Relaxed crystal structures

TaV4B4 (I4/mmm), relaxed in r2SCAN:
{"group": "I4/mmm", "cell": {"a": 7.856, "c": 3.001}, "sites": [["Ta", "2a", 0, 0, 0], ["V", "8j", 0.2165, 0.5, 0], ["B", "8h", 0.2101, 0.2101, 0]]}

V5B4 (I4/mmm), relaxed in r2SCAN:
{"group": "I4/mmm", "cell": {"a": 7.671, "c": 2.96}, "sites": [["V", "2a", 0, 0, 0], ["V", "8j", 0.2218, 0.5, 0], ["B", "8h", 0.2073, 0.2073, 0]]}

V4CrB4 (I4/mmm), relaxed in r2SCAN:
{"group": "I4/mmm", "cell": {"a": 7.589, "c": 2.954}, "sites": [["Cr", "2a", 0, 0, 0], ["V", "8j", 0.2218, 0.5, 0], ["B", "8h", 0.206, 0.206, 0]]}

Ta4V13Cr3B16 (I4/m), relaxed in r2SCAN:
{"group": "I4/m", "cell": {"a": 10.981, "c": 5.995}, "sites": [["V", "2a", 0, 0, 0], ["Cr", "2b", 0, 0, 0.5], ["Cr", "4d", 0, 0.5, 0.25], ["V", "16i", 0.1356, 0.1355, 0.2503], ["Ta", "8h", 0.1447, 0.3555, 0], ["V", "8h", 0.3625, 0.1375, 0], ["B", "8h", 0.2039, 0.0031, 0], ["B", "8h", 0.2023, -0.0029, 0.5], ["B", "16i", 0.2896, -0.0001, 0.2501]]}

Ta4V5B8 (I4/m), relaxed in r2SCAN:
{"group": "I4/m", "cell": {"a": 10.701, "c": 3.088}, "sites": [["V", "2a", 0, 0, 0], ["V", "8h", 0.098, 0.1622, 0.5], ["Ta", "8h", 0.3765, 0.1079, 0.5], ["B", "8h", 0.2154, 0.0452, 0], ["B", "8h", 0.2435, 0.2071, 0]]}

TaVCrB2 (I4/m), relaxed in r2SCAN:
{"group": "I4/m", "cell": {"a": 8.163, "c": 6.266}, "sites": [["Ta", "8h", 0.4304, 0.2494, 0], ["V", "8h", 0.4285, 0.2507, 0.5], ["Cr", "4e", 0, 0, 0.2335], ["Cr", "4d", 0, 0.5, 0.25], ["B", "16i", 0.6379, 0.2506, 0.2542]]}

Ta4Cr5B8 (I4/m), relaxed in r2SCAN:
{"group": "I4/m", "cell": {"a": 10.557, "c": 3.045}, "sites": [["Cr", "2a", 0, 0, 0], ["Cr", "8h", 0.0966, 0.1627, 0.5], ["Ta", "8h", 0.372, 0.1033, 0.5], ["B", "8h", 0.2118, 0.0418, 0], ["B", "8h", 0.2426, 0.2075, 0]]}

Ta4Cr5B8 (I4/m), no spin, relaxed in r2SCAN:
{"group": "I4/m", "cell": {"a": 10.541, "c": 3.043}, "sites": [["Cr", "2a", 0, 0, 0], ["Cr", "8h", 0.0967, 0.1622, 0.5], ["Ta", "8h", 0.3718, 0.1032, 0.5], ["B", "8h", 0.2114, 0.0416, 0], ["B", "8h", 0.2426, 0.2074, 0]]}

TaV3Cr2B4 (I4/m), relaxed in r2SCAN:
{"group": "I4/m", "cell": {"a": 8.057, "c": 12.254}, "sites": [["Ta", "8h", 0.4292, 0.2466, 0], ["V", "8h", 0.4291, 0.2534, 0.5], ["V", "16i", 0.4292, 0.2501, 0.25], ["Cr", "4e", 0, 0, 0.1254], ["Cr", "4e", 0, 0, 0.3674], ["Cr", "8g", 0, 0.5, 0.1304], ["B", "16i", 0.6407, 0.2461, 0.1297], ["B", "16i", 0.6347, 0.254, 0.372]]}

Ta4V13W2CrB16 (I4/m), relaxed in r2SCAN:
{"group": "I4/m", "cell": {"a": 11.082, "c": 6.032}, "sites": [["V", "2a", 0, 0, 0], ["Cr", "2b", 0, 0, 0.5], ["W", "4d", 0, 0.5, 0.25], ["V", "16i", 0.134, 0.1339, 0.2504], ["Ta", "8h", 0.1485, 0.3517, 0], ["V", "8h", 0.3589, 0.141, 0], ["B", "8h", 0.2025, 0.0028, 0], ["B", "8h", 0.201, -0.0027, 0.5], ["B", "16i", 0.2866, -0.0002, 0.2501]]}

V4BeB4 (I4/mmm), relaxed in r2SCAN:
{"group": "I4/mmm", "cell": {"a": 7.46, "c": 2.953}, "sites": [["Be", "2a", 0, 0, 0], ["V", "8j", 0.2135, 0.5, 0], ["B", "8h", 0.2041, 0.2041, 0]]}

Ta4V12Cr3MnB16 (I4/m), relaxed in r2SCAN:
{"group": "I4/m", "cell": {"a": 10.944, "c": 5.99}, "sites": [["Mn", "2a", 0, 0, 0], ["Cr", "2b", 0, 0, 0.5], ["Cr", "4d", 0, 0.5, 0.25], ["V", "16i", 0.1353, 0.1354, 0.251], ["Ta", "8h", 0.1452, 0.3546, 0], ["V", "8h", 0.3617, 0.1384, 0], ["B", "8h", 0.201, 0.003, 0], ["B", "8h", 0.2025, -0.0029, 0.5], ["B", "16i", 0.2893, 0.0002, 0.2497]]}

Ta4V13Cr3B16 (Pmmm), relaxed in r2SCAN:
{"group": "Pmmm", "cell": {"a": 3.004, "b": 6.166, "c": 19.226}, "sites": [["V", "1a", 0, 0, 0], ["Cr", "1e", 0, 0.5, 0], ["V", "4v", 0.5, 0.2508, 0.0788], ["B", "2q", 0, 0, 0.1168], ["B", "2r", 0, 0.5, 0.116], ["B", "2s", 0.5, 0, 0.1679], ["B", "2t", 0.5, 0.5, 0.1677], ["V", "4u", 0, 0.2501, 0.2028], ["V", "2s", 0.5, 0, 0.2878], ["V", "2t", 0.5, 0.5, 0.2878], ["B", "4u", 0, 0.25, 0.3225], ["B", "4v", 0.5, 0.25, 0.3738], ["Ta", "2q", 0, 0, 0.4194], ["Ta", "2r", 0, 0.5, 0.4194], ["Cr", "2p", 0.5, 0.25, 0.5]]}

Ta4V13Cr3B16 (Pmmm), relaxed in r2SCAN:
{"group": "Pmmm", "cell": {"a": 3.004, "b": 3.091, "c": 38.657}, "sites": [["V", "1a", 0, 0, 0], ["Ta", "2t", 0.5, 0.5, 0.0421], ["B", "2q", 0, 0, 0.0645], ["B", "2s", 0.5, 0, 0.0901], ["V", "2r", 0, 0.5, 0.1074], ["V", "2s", 0.5, 0, 0.1498], ["B", "2r", 0, 0.5, 0.1671], ["B", "2t", 0.5, 0.5, 0.1931], ["V", "2q", 0, 0, 0.2103], ["V", "2t", 0.5, 0.5, 0.2528], ["B", "2q", 0, 0, 0.27], ["B", "2s", 0.5, 0, 0.296], ["V", "2r", 0, 0.5, 0.3132], ["V", "2s", 0.5, 0, 0.3557], ["B", "2r", 0, 0.5, 0.3729], ["B", "2t", 0.5, 0.5, 0.3982], ["Ta", "2q", 0, 0, 0.4203], ["Cr", "2t", 0.5, 0.5, 0.4631], ["Cr", "1c", 0, 0, 0.5]]}
